Relaxed point defects in MgGeO3 (Pbca)

Each is one defect in a periodic cell, named by the atoms that it adds and removes. Nearby atoms may have rearranged, and its site needn't be the most stable one. Unless it was free, the lattice is the bulk crystal's, which may come from another functional.

O in place of one Ge atom (Ge31Mg32O97, charge -1, atomic moments summing to 0.9 μB), loosely relaxed in r2SCAN:
160
Lattice="-5.3437 0 8.9467 5.3437 0 8.9467 0 18.8519 0" pbc="T T T"
Mg 0.798 2.327 1.405
O 0.09 12.79 1.445
Ge 0.211 14.538 1.383
O 0.73 17.779 1.612
O 0.856 5.803 1.847
O -0.849 15.237 2.635
O -0.717 8.366 2.887
O 1.687 1.242 2.965
O -0.099 3.337 3.036
Ge 1.018 8.901 3.043
O 0.961 10.662 3.033
Ge -0.22 5.076 3.077
Mg -0.813 11.767 3.073
Ge 1.668 18.345 3.073
O 2.506 3.603 4.234
O 0.167 12.99 4.346
Mg -1.824 7.122 4.356
O 1.773 8.109 4.375
Mg -0.856 16.607 4.424
O 0.912 17.526 4.389
O -0.93 1.307 4.595
Mg 0.866 2.222 4.621
O -0.195 5.924 4.588
O -1.775 10.754 4.571
Mg 1.809 11.754 4.584
O -2.46 15.307 4.677
O 2.076 1.213 5.81
Ge -2.892 4.334 5.819
Ge 2.453 4.306 5.808
O -2.776 6.083 5.874
O 2.579 6.061 5.887
Mg 0.809 7.078 5.878
O -0.971 8.2 5.92
Ge -1.026 9.956 5.905
Ge 0.224 13.808 5.877
Mg -3.466 16.558 5.914
Mg 1.906 16.601 5.887
O -1.7 17.633 5.941
Ge -1.66 0.574 6.001
O -3.475 1.022 5.953
O 0.134 15.556 5.968
O 0.706 10.495 6.052
O 0.828 3.664 6.251
O -3.527 13.044 6.338
O 1.814 13.07 6.342
O 3.515 3.634 7.076
O -1.852 3.686 7.098
O -0.849 13.082 7.11
O -1.965 10.494 7.372
O 3.376 10.486 7.376
Ge -4.339 0.553 7.47
Ge -0.217 4.288 7.542
O -0.099 6.047 7.514
Mg -1.857 7.088 7.521
Mg 3.48 7.092 7.512
O -3.645 8.207 7.486
O 1.695 8.197 7.489
Ge -3.701 9.962 7.517
Ge 1.642 9.954 7.521
O -2.578 15.504 7.536
O 2.763 15.524 7.532
O -4.369 17.635 7.508
O -1.105 1.035 7.557
Ge -2.462 13.766 7.577
Ge 2.89 13.781 7.576
Mg -0.845 16.624 7.572
O 1.092 17.756 7.721
O 1.179 0.35 7.78
Mg 3.566 2.226 8.748
O -3.671 1.343 8.848
Mg -1.861 2.244 8.828
O -2.857 5.927 8.79
O 2.501 5.889 8.763
O -5.163 15.306 8.781
O 0.21 15.382 8.801
O 1.833 0.841 8.873
O -4.453 10.755 8.852
O 0.894 10.757 8.853
Mg -0.855 11.744 8.852
Mg 4.486 11.744 8.855
Mg -4.498 7.117 9.031
Mg 0.85 7.093 9.03
O -0.893 8.109 9.033
O 4.442 8.109 9.026
O -0.136 3.468 9.06
O 5.139 3.541 9.091
O -2.502 12.946 9.102
O 2.849 12.968 9.106
Mg -3.548 16.575 9.059
O -1.789 17.465 9.126
O 3.639 17.458 9.099
Mg 1.886 16.551 9.164
O 2.538 3.272 10.257
O -2.761 3.365 10.349
Ge 2.452 5.029 10.264
Ge -2.886 5.102 10.313
Ge 0.212 14.559 10.327
O -0.981 1.226 10.434
O 4.344 1.214 10.376
Mg 0.756 2.287 10.368
Ge -1.65 8.899 10.366
Ge 3.691 8.9 10.362
O -1.703 10.659 10.398
O 3.638 10.659 10.399
Mg -3.49 11.756 10.366
Mg 1.857 11.768 10.361
O 0.092 12.81 10.371
Ge -1.017 18.326 10.397
Ge 4.35 18.309 10.41
O -3.39 8.384 10.514
O 1.956 8.371 10.506
O 0.7 17.758 10.583
O 0.865 5.77 10.755
O -3.527 15.224 10.803
O 1.823 15.223 10.833
O 3.515 5.738 11.515
O -1.8 5.833 11.529
O -0.854 15.229 11.585
O -0.712 8.38 11.84
O 1.717 1.226 11.913
O -1.95 17.8 11.883
O 3.388 17.787 11.868
Mg -1.855 2.302 12.027
Mg 3.501 2.28 12.015
O -0.088 3.366 11.974
Ge -0.212 5.105 12.016
Ge 1.022 8.906 11.975
O 0.967 10.666 11.959
Mg -0.82 11.761 12.008
O -2.583 12.795 11.998
O 2.768 12.79 11.998
Ge 1.654 18.325 12.025
Ge -2.461 14.543 12.055
Ge 2.903 14.536 12.077
O 2.496 3.54 13.226
Mg -1.824 7.112 13.312
O 1.781 8.126 13.312
O 0.177 12.945 13.275
Mg -0.848 16.577 13.341
O 0.925 17.493 13.341
O -0.788 1.262 13.43
Mg 0.882 2.276 13.5
O -0.163 5.929 13.538
O -1.786 10.76 13.52
Mg 1.816 11.732 13.518
O -2.491 15.323 13.598
Ge -1.671 0.572 14.768
Mg 0.813 7.111 14.818
Ge -1.032 9.96 14.849
Ge 0.217 13.753 14.807
O -0.975 8.204 14.861
O 0.105 15.493 14.86
O -1.676 17.64 14.876
O 0.703 10.492 14.993
O 0.844 3.647 15.236
O -0.862 13.052 16.045
O -0.735 1.061 16.28
O -0.095 6.072 16.442
Ge -0.223 4.324 16.494
Mg -0.8 16.567 16.473

O in place of one Ge atom (Ge31Mg32O97, charge -3, atomic moments summing to 0.9 μB), loosely relaxed in r2SCAN:
160
Lattice="-5.3437 0 8.9467 5.3437 0 8.9467 0 18.8519 0" pbc="T T T"
O -0.118 3.615 0.233
Ge 0.167 14.54 1.323
O 0.069 12.779 1.412
O 0.637 17.848 1.435
O -0.738 1.323 1.66
O 0.872 5.848 1.901
O -0.886 15.194 2.591
O -0.712 8.376 2.907
Ge 1.548 18.341 2.877
O 1.768 1.252 3.031
O 0.966 10.649 3.007
Mg -0.833 11.765 3.034
Mg -1.808 2.267 3.149
O -0.04 3.397 3.112
Ge -0.217 5.117 3.123
Ge 1.028 8.895 3.052
O 0.15 12.891 4.31
Mg -0.91 16.665 4.271
O 0.862 17.548 4.256
Mg -1.83 7.117 4.395
O 1.781 8.104 4.387
Mg 0.892 2.231 4.607
O -0.19 5.96 4.635
O -1.799 10.729 4.554
Mg 1.807 11.755 4.552
O -2.562 15.345 4.575
O -0.902 1.409 4.712
Ge 0.188 13.762 5.811
O 0.028 15.476 5.772
Mg 1.769 16.632 5.824
O -1.746 17.646 5.83
O 2.111 1.232 5.93
Ge -2.836 4.321 5.892
Ge 2.52 4.302 5.851
O -2.758 6.081 5.932
O 2.6 6.064 5.92
Mg 0.821 7.075 5.913
O -0.973 8.198 5.947
Ge -1.038 9.955 5.896
O -3.424 1.066 6.026
O 0.702 10.46 6.033
Ge -1.575 0.556 6.074
O 0.877 3.691 6.25
O -3.544 13.038 6.318
O 1.778 13.013 6.299
O 1.054 0.745 6.834
O -0.884 13.033 7.052
O -1.788 3.687 7.177
O 3.553 3.65 7.155
O 0.912 17.497 7.343
O -1.973 10.486 7.366
O 3.365 10.469 7.366
O 2.758 15.461 7.432
Ge -4.238 0.549 7.546
Mg -1.843 7.074 7.55
Mg 3.486 7.088 7.545
O -3.64 8.207 7.501
O 1.696 8.188 7.509
Ge 1.63 9.948 7.513
Ge -3.707 9.964 7.506
Ge 2.863 13.745 7.524
Ge -2.466 13.792 7.542
O -2.605 15.515 7.459
Mg -0.845 16.651 7.461
O -4.365 17.636 7.456
Ge -0.131 4.257 7.593
O -0.075 6.027 7.566
O -1.199 0.884 7.708
O -5.134 15.196 8.674
O 0.132 15.289 8.693
O -2.852 5.943 8.834
O 2.511 5.916 8.831
O -4.466 10.746 8.841
O 0.87 10.739 8.842
Mg 4.478 11.75 8.829
Mg -0.864 11.772 8.826
O -3.618 1.402 8.907
Mg -1.781 2.235 8.897
Mg 1.764 16.75 8.899
Mg 3.671 2.242 8.976
O 4.451 8.112 9.049
O 2.829 12.911 9.048
O 0.026 3.384 9.073
Mg -4.487 7.127 9.056
Mg 0.858 7.092 9.068
O -0.884 8.105 9.052
O -2.514 12.945 9.06
Mg -3.626 16.617 9.052
O 3.666 17.275 9.06
O -1.827 17.395 9.091
O 2.453 0.75 9.498
Ge 3.888 18.604 10.157
Mg 1.006 2.016 10.258
Ge 2.447 5.062 10.343
Mg -3.501 11.783 10.343
Mg 1.837 11.782 10.343
Ge 0.179 14.567 10.252
Ge -1.066 18.303 10.332
Mg -4.437 2.344 10.439
O 2.612 3.334 10.378
O -2.679 3.399 10.392
Ge -2.879 5.124 10.362
Ge -1.644 8.911 10.374
Ge 3.693 8.899 10.382
O -1.711 10.667 10.382
O 3.626 10.653 10.388
O 0.074 12.801 10.35
O -0.91 1.206 10.469
O -3.378 8.379 10.524
O 1.959 8.368 10.53
O 0.636 17.727 10.555
O 1.789 15.198 10.729
O 0.852 5.791 10.813
O -3.572 15.21 10.755
O -0.88 15.209 11.54
O -1.791 5.847 11.581
O 3.525 5.811 11.569
O -2.016 17.811 11.817
O 3.301 17.841 11.756
O -0.713 8.393 11.853
O -0.059 3.355 12.046
Ge 1.023 8.91 11.998
O 0.963 10.664 11.956
Mg -0.826 11.793 11.983
O -2.598 12.801 11.97
O 2.747 12.787 11.967
Ge -2.497 14.562 12.01
Ge 2.838 14.55 11.996
Ge 1.593 18.332 11.99
O 1.685 1.239 12.069
Mg -1.772 2.244 12.065
Ge -0.211 5.073 12.07
O -2.757 3.57 13.241
O 2.536 3.581 13.281
Mg -1.812 7.107 13.332
O 1.776 8.119 13.334
O 0.166 12.933 13.262
Mg -0.925 16.611 13.284
O 0.83 17.524 13.311
O -1.791 10.75 13.498
Mg 1.815 11.766 13.501
O -2.538 15.339 13.549
O -0.834 1.334 13.611
Mg 0.905 2.27 13.581
O -0.161 5.935 13.577
Mg 0.819 7.097 14.85
Ge -1.039 9.964 14.836
Ge 0.203 13.76 14.788
O 0.07 15.49 14.811
Mg 1.841 16.595 14.795
Ge -1.586 0.519 14.941
O -0.974 8.207 14.874
O -1.7 17.623 14.881
O 0.7 10.479 14.979
O 0.885 3.671 15.304
O -0.889 12.997 15.983
O -0.667 1.048 16.419
Mg -0.819 16.505 16.441
O -0.086 6.089 16.476
Ge -0.181 4.335 16.561

O in place of one Ge atom (Ge31Mg32O97, charge +1, atomic moments summing to 0.8 μB), loosely relaxed in r2SCAN:
160
Lattice="-5.3437 0 8.9467 5.3437 0 8.9467 0 18.8519 0" pbc="T T T"
Mg 0.803 2.342 1.432
O 0.083 12.791 1.436
Ge 0.215 14.531 1.373
O 0.734 17.796 1.586
O 0.831 5.809 1.847
O -0.848 15.248 2.617
O -0.722 8.357 2.891
O 1.686 1.241 3.008
O -0.103 3.355 3.046
Ge 1.012 8.899 3.04
O 0.954 10.658 3.021
Ge -0.244 5.105 3.081
Mg -0.824 11.751 3.061
Ge 1.667 18.337 3.051
O 0.153 12.99 4.321
O 2.532 3.466 4.365
Mg -1.826 7.146 4.373
O 1.764 8.105 4.373
Mg -0.836 16.56 4.379
O 0.923 17.552 4.397
Mg 0.829 2.312 4.583
O -0.204 5.906 4.611
O -1.782 10.751 4.564
Mg 1.801 11.741 4.567
O -2.46 15.32 4.647
O -0.916 1.353 4.669
Ge -2.88 4.332 5.832
Mg 1.915 16.507 5.83
Ge -1.74 0.511 5.926
O 2.177 1.308 5.853
Ge 2.464 4.314 5.881
O -2.766 6.071 5.898
O 2.577 6.056 5.886
Mg 0.806 7.104 5.876
O -0.972 8.204 5.929
Ge -1.03 9.964 5.901
Ge 0.207 13.781 5.859
O 0.128 15.541 5.942
Mg -3.485 16.506 5.887
O -1.702 17.608 5.93
O -3.484 1.02 5.983
O 0.701 10.501 6.043
O 0.841 3.643 6.288
O -3.532 13.055 6.309
O 1.81 13.078 6.315
O -1.821 3.607 7.079
O 3.544 3.639 7.123
O -0.853 13.098 7.117
O -1.969 10.506 7.367
O 3.369 10.497 7.373
Ge -4.327 0.529 7.521
Ge -0.219 4.305 7.548
O -0.105 6.047 7.525
Mg -1.86 7.114 7.532
Mg 3.484 7.123 7.52
O -3.64 8.215 7.486
O 1.693 8.201 7.481
Ge -3.704 9.974 7.508
Ge 1.636 9.961 7.511
O -2.585 15.493 7.538
O 2.754 15.518 7.51
Mg -0.854 16.518 7.526
O -4.366 17.624 7.496
O 1.297 0.324 7.649
O -1.134 0.941 7.582
Ge -2.483 13.743 7.571
Ge 2.878 13.765 7.562
O 1.148 17.792 7.648
O 1.893 0.814 8.724
Mg 3.609 2.305 8.78
O -2.855 5.901 8.79
O 2.493 5.887 8.752
O -4.463 10.754 8.845
O 0.887 10.752 8.847
Mg -0.865 11.729 8.845
O -5.165 15.318 8.78
O 0.207 15.428 8.807
O -3.63 1.337 8.87
Mg -1.887 2.326 8.886
Mg 4.475 11.734 8.851
O -0.135 3.4 9.024
Mg 0.854 7.131 9.032
Mg -4.493 7.154 9.035
O -0.901 8.103 9.041
O 4.436 8.11 9.035
Mg -3.536 16.556 9.045
O -1.766 17.622 8.982
O 5.189 3.546 9.1
O -2.517 12.948 9.103
O 2.835 12.982 9.104
O 3.63 17.486 9.071
Mg 1.907 16.518 9.151
O 2.535 3.287 10.259
Ge -2.904 5.127 10.334
Ge 2.441 5.054 10.263
Mg 1.848 11.755 10.35
O 0.088 12.812 10.348
Ge 0.226 14.551 10.311
O -0.97 1.248 10.426
O 4.346 1.227 10.38
Mg 0.74 2.366 10.446
O -2.768 3.381 10.4
Ge -1.654 8.9 10.372
Ge 3.684 8.901 10.37
O -1.709 10.658 10.396
O 3.628 10.658 10.397
Mg -3.502 11.739 10.356
Ge -1.003 18.349 10.364
Ge 4.348 18.315 10.395
O -3.39 8.37 10.517
O 1.952 8.356 10.514
O 0.716 17.795 10.53
O 0.828 5.743 10.731
O -3.524 15.242 10.782
O 1.826 15.238 10.821
O 3.483 5.738 11.536
O -0.857 15.244 11.542
O -1.839 5.802 11.594
O -0.714 8.366 11.841
O -1.953 17.788 11.813
O 1.712 1.234 11.927
O 3.396 17.816 11.868
Mg -1.858 2.309 12.018
Mg 3.487 2.313 12.003
O -0.106 3.381 12.005
Ge -0.217 5.129 12.038
Ge 1.018 8.905 11.981
O 0.959 10.663 11.951
Mg -0.828 11.746 11.998
O -2.591 12.787 11.975
O 2.76 12.79 11.984
Ge -2.452 14.525 12.011
Ge 1.65 18.325 12
Ge 2.907 14.526 12.056
O 2.5 3.523 13.245
O 0.165 12.959 13.246
Mg -1.819 7.146 13.323
O 1.774 8.121 13.317
Mg -0.83 16.524 13.297
O 0.911 17.51 13.323
O -0.796 1.263 13.432
Mg 0.874 2.318 13.516
O -1.79 10.76 13.513
Mg 1.808 11.725 13.504
O -0.159 5.927 13.565
O -2.474 15.316 13.55
Ge -1.554 0.518 14.788
Mg 0.819 7.134 14.829
Ge -1.037 9.972 14.848
Ge 0.201 13.74 14.787
O 0.095 15.487 14.842
O -0.976 8.213 14.87
O -1.692 17.622 14.858
O 0.7 10.5 14.985
O 0.86 3.637 15.259
O -0.866 13.059 16.04
O -0.712 1.055 16.306
Ge -0.19 4.352 16.512
O -0.088 6.09 16.452
Mg -0.798 16.518 16.471

Mg in place of one O atom (Ge32Mg33O95, charge +2), loosely relaxed in r2SCAN:
160
Lattice="-5.3437 0 8.9467 5.3437 0 8.9467 0 18.8519 0" pbc="T T T"
Mg 0.805 2.326 1.405
Ge 0.478 14.101 1.416
O 0.679 17.773 1.595
O 0.862 5.818 1.849
O -0.887 15.058 2.484
O -0.7 8.404 2.895
O 1.684 1.222 3.009
O -0.108 3.355 3.024
Ge 1.045 8.891 3.028
O 0.969 10.672 2.987
Ge -0.207 5.102 3.083
Ge 1.627 18.324 3.057
Mg -0.868 11.576 3.187
O 2.486 3.526 4.304
O 0.131 12.92 4.296
Mg -1.82 7.093 4.386
O 1.792 8.123 4.374
Mg -0.855 16.559 4.399
O 0.886 17.506 4.379
Mg 0.836 2.319 4.541
O -0.906 1.292 4.551
O -0.163 5.896 4.619
O -1.827 10.672 4.633
Mg 1.824 11.709 4.555
O -2.438 15.267 4.708
Ge 2.453 4.307 5.847
Ge 0.162 13.729 5.832
Ge -1.677 0.531 5.893
Ge -2.895 4.317 5.863
O -2.766 6.059 5.915
O 2.581 6.051 5.901
Mg 0.822 7.079 5.882
O 0.106 15.472 5.919
Mg -3.475 16.525 5.927
Mg 1.843 16.548 5.876
O -1.722 17.617 5.939
O -3.418 1.022 6.043
O 1.957 1.074 6.003
O -0.969 8.158 5.95
Ge -1.046 9.903 5.962
O 0.683 10.465 6.042
O 0.85 3.595 6.316
O -3.527 13.016 6.339
O 1.765 13.002 6.306
O -1.828 3.618 7.108
O 3.522 3.595 7.086
O -0.863 13.057 7.121
O 3.364 10.475 7.328
O -0.751 1.08 7.363
O -1.967 10.489 7.42
Ge 2.897 13.695 7.45
O 0.91 17.681 7.406
Ge -4.328 0.514 7.536
Ge 0.985 0.602 7.455
O -0.08 6.044 7.516
Mg -1.845 7.082 7.54
Mg 3.498 7.089 7.527
O -3.644 8.217 7.508
O 1.706 8.183 7.488
Ge 1.635 9.93 7.498
Ge -3.708 9.968 7.546
Mg -0.878 16.538 7.534
O -4.384 17.597 7.547
Ge -0.215 4.304 7.56
Ge -2.476 13.731 7.586
O -2.62 15.472 7.563
O 2.82 15.45 7.64
Mg 4.43 11.604 8.692
O 1.78 1.239 8.85
Mg 3.505 2.304 8.846
O -2.832 5.913 8.801
O 2.528 5.896 8.793
O 0.973 10.83 8.814
O 0.191 15.42 8.848
O -3.575 1.307 8.863
Mg -1.837 2.318 8.857
O -4.447 10.847 8.858
Mg -0.818 11.732 8.85
O -5.242 15.209 8.929
Mg -4.485 7.106 9.032
Mg 0.868 7.089 9.03
O -0.856 8.121 9.02
O 4.477 8.152 9.01
Mg 1.569 16.862 9.021
O -0.16 3.488 9.085
O 5.148 3.511 9.102
O -2.5 12.958 9.136
O 3.027 13.104 9.12
Mg -3.577 16.498 9.131
O -1.808 17.509 9.079
O 3.543 17.285 9.202
Mg 3.589 15.244 9.611
Ge -2.878 5.109 10.331
Ge 2.469 5.093 10.324
O 0.139 12.818 10.349
O -0.989 1.229 10.407
O 4.331 1.188 10.38
Mg 0.807 2.311 10.361
O 2.568 3.345 10.373
O -2.775 3.364 10.375
Ge -1.611 8.876 10.37
Ge 3.72 8.907 10.359
O -1.641 10.644 10.397
O 3.702 10.693 10.374
Mg -3.381 11.665 10.38
Mg 1.89 11.756 10.364
Ge 0.244 14.561 10.351
Ge -1.077 18.333 10.405
Ge 4.301 18.298 10.436
O -3.365 8.405 10.493
O 1.988 8.396 10.492
O 0.665 17.795 10.584
O 0.866 5.804 10.785
O 1.911 15.152 10.825
O -3.493 15.241 10.86
O -1.805 5.808 11.57
O 3.532 5.802 11.567
O -0.788 15.236 11.636
O -0.692 8.352 11.845
O 0.985 10.635 11.95
O 3.356 17.749 11.89
O -1.985 17.782 11.881
O 1.699 1.221 11.981
Mg -1.865 2.334 12.004
Mg 3.471 2.336 12.009
O -0.095 3.356 11.983
Ge -0.2 5.102 12.033
Ge 1.043 8.872 11.976
Mg -0.779 11.739 11.993
O 2.79 12.689 12.017
O -2.554 12.793 12.002
Ge 1.627 18.327 12.046
Ge -2.406 14.541 12.08
Ge 2.929 14.415 12.161
O 0.244 12.966 13.209
O 2.493 3.52 13.274
Mg -1.815 7.088 13.32
O 1.788 8.097 13.319
Mg -0.851 16.565 13.345
O 0.905 17.498 13.37
O -0.891 1.3 13.509
Mg 0.839 2.322 13.519
O -1.759 10.755 13.494
Mg 1.788 11.642 13.538
O -0.159 5.886 13.573
O -2.453 15.281 13.653
Mg 0.822 7.09 14.829
Ge -1.027 9.923 14.814
Ge 0.247 13.733 14.755
Ge -1.652 0.537 14.85
O -0.968 8.176 14.858
O 0.114 15.47 14.872
O -1.717 17.619 14.901
O 0.69 10.488 15.021
O 0.85 3.602 15.278
O -0.876 12.976 15.923
O -0.737 1.001 16.353
Mg -0.756 16.549 16.399
Ge -0.224 4.311 16.513
O -0.087 6.054 16.463

Mg in place of one O atom (Ge32Mg33O95, charge +4), loosely relaxed in r2SCAN:
160
Lattice="-5.3437 0 8.9467 5.3437 0 8.9467 0 18.8519 0" pbc="T T T"
Ge 0.218 14.376 1.286
Mg 0.8 2.367 1.418
O 0.083 12.662 1.492
O 0.667 17.737 1.567
O 0.857 5.81 1.848
O -0.717 15.047 2.72
O -0.73 8.398 2.93
Mg -0.911 11.504 2.911
O 1.657 1.218 3.045
O -0.111 3.362 3.046
Ge 1.617 18.343 2.996
Ge -0.211 5.111 3.091
Ge 1.018 8.858 3.071
O 0.944 10.657 3.108
Mg 0.923 15.421 3.878
O 2.476 3.505 4.332
O 0.842 17.364 4.263
Mg -1.812 7.094 4.402
O 1.804 8.14 4.419
Mg -1.173 16.949 4.359
O -2.536 15.472 4.532
O -0.898 1.244 4.556
Mg 0.815 2.348 4.571
O -0.154 5.903 4.626
O -1.665 10.898 4.62
Mg 1.935 11.498 4.676
O 0.182 15.475 5.779
Ge -2.888 4.312 5.86
Ge 2.448 4.305 5.865
O 2.583 6.044 5.91
O -2.743 6.05 5.914
Mg 0.827 7.075 5.893
O -0.948 8.214 5.922
Ge -0.987 9.958 5.91
Ge -1.715 0.668 5.957
O 1.905 0.979 6.025
Mg 1.893 16.724 6.01
O -1.8 17.73 5.995
O -3.454 1.096 6.059
O 0.748 10.512 6.055
O -3.531 13.095 6.227
O 0.853 3.575 6.346
O 1.737 13.148 6.421
Ge 0.338 14.139 6.901
O -1.819 3.572 7.086
O 3.526 3.585 7.09
O -0.956 12.999 7.095
O 3.387 10.491 7.343
O -0.75 1.053 7.439
O -1.95 10.492 7.365
Ge -4.356 0.554 7.54
Ge 0.996 0.583 7.543
O -0.092 6.045 7.503
Mg -1.845 7.074 7.539
Mg 3.499 7.05 7.531
O -3.622 8.165 7.498
O 1.714 8.167 7.499
Ge -3.666 9.906 7.517
Ge 1.667 9.907 7.522
O -2.556 15.481 7.496
O 2.763 15.478 7.479
Mg -0.936 16.748 7.52
O -4.397 17.628 7.491
O 0.912 17.637 7.534
Ge -0.227 4.305 7.567
Ge -2.576 13.726 7.584
Ge 3.046 13.739 7.57
O 0.275 15.079 8.515
O -5.157 15.24 8.747
O -2.822 5.879 8.8
O 2.507 5.879 8.789
O -4.415 10.728 8.839
O 0.899 10.76 8.808
Mg -0.92 11.59 8.838
Mg 4.487 11.563 8.812
O -3.57 1.264 8.897
O 1.787 1.286 8.891
Mg -1.851 2.344 8.89
Mg 3.504 2.361 8.863
Mg -4.484 7.069 9.028
Mg 0.843 7.07 9.033
O -0.887 8.105 9.04
O 4.47 8.079 9.02
Mg -3.575 16.58 9.026
O 3.61 17.512 8.985
O -0.191 3.514 9.105
O 5.173 3.516 9.091
O 2.936 12.946 9.1
Mg 1.869 16.651 9.052
O -1.801 17.449 9.11
O -2.578 12.989 9.157
Ge 0.359 14.407 10.215
Ge -2.879 5.107 10.344
Ge 2.463 5.111 10.336
O 3.602 10.558 10.334
Mg 1.864 11.645 10.319
O 0.095 12.712 10.302
Ge 4.304 18.367 10.308
O -0.99 1.222 10.421
O 4.375 1.246 10.395
Mg 0.801 2.368 10.373
O -2.78 3.358 10.404
O 2.573 3.366 10.388
Ge -1.647 8.833 10.398
Ge 3.677 8.781 10.365
O -1.705 10.611 10.418
Mg -3.492 11.623 10.384
Ge -1.059 18.336 10.391
O 1.939 8.323 10.51
O -3.402 8.387 10.532
O 0.664 17.743 10.495
O 1.911 15.185 10.649
O 0.852 5.802 10.786
O -3.603 15.119 10.939
O -0.801 15.24 11.274
O -1.818 5.817 11.586
O 3.532 5.827 11.573
O 3.302 17.784 11.724
O -2.012 17.763 11.848
O -0.708 8.368 11.88
Ge -2.227 14.374 11.881
Ge 1.581 18.367 11.948
O 1.677 1.249 11.956
Mg 3.473 2.35 12
Mg -1.87 2.357 12.021
O -0.109 3.367 11.989
Ge -0.209 5.113 12.037
Ge 1.036 8.847 11.997
O 1.024 10.627 11.959
Mg -0.777 11.607 11.995
O -2.618 12.691 12.05
O 2.806 12.793 11.983
Ge 2.902 14.532 12.034
O 0.159 13.043 13.109
O 2.509 3.499 13.281
Mg -1.811 7.086 13.348
Mg -0.897 16.642 13.306
O 0.869 17.541 13.284
O 1.813 8.138 13.357
O -2.519 15.29 13.377
O -0.909 1.307 13.505
Mg 0.821 2.353 13.511
O -1.662 10.718 13.535
Mg 1.839 11.688 13.509
O -0.147 5.9 13.573
Ge 0.215 13.77 14.681
Mg 0.838 7.065 14.839
O 0.032 15.504 14.8
Mg 1.775 16.579 14.833
Ge -1.664 0.58 14.862
O -0.942 8.156 14.897
Ge -0.96 9.893 14.876
O -1.715 17.65 14.861
O 0.751 10.491 15.005
O 0.848 3.611 15.258
O -0.808 12.994 15.927
O -0.753 1.039 16.357
Mg -0.802 16.558 16.437
Ge -0.216 4.308 16.501
O -0.08 6.044 16.454
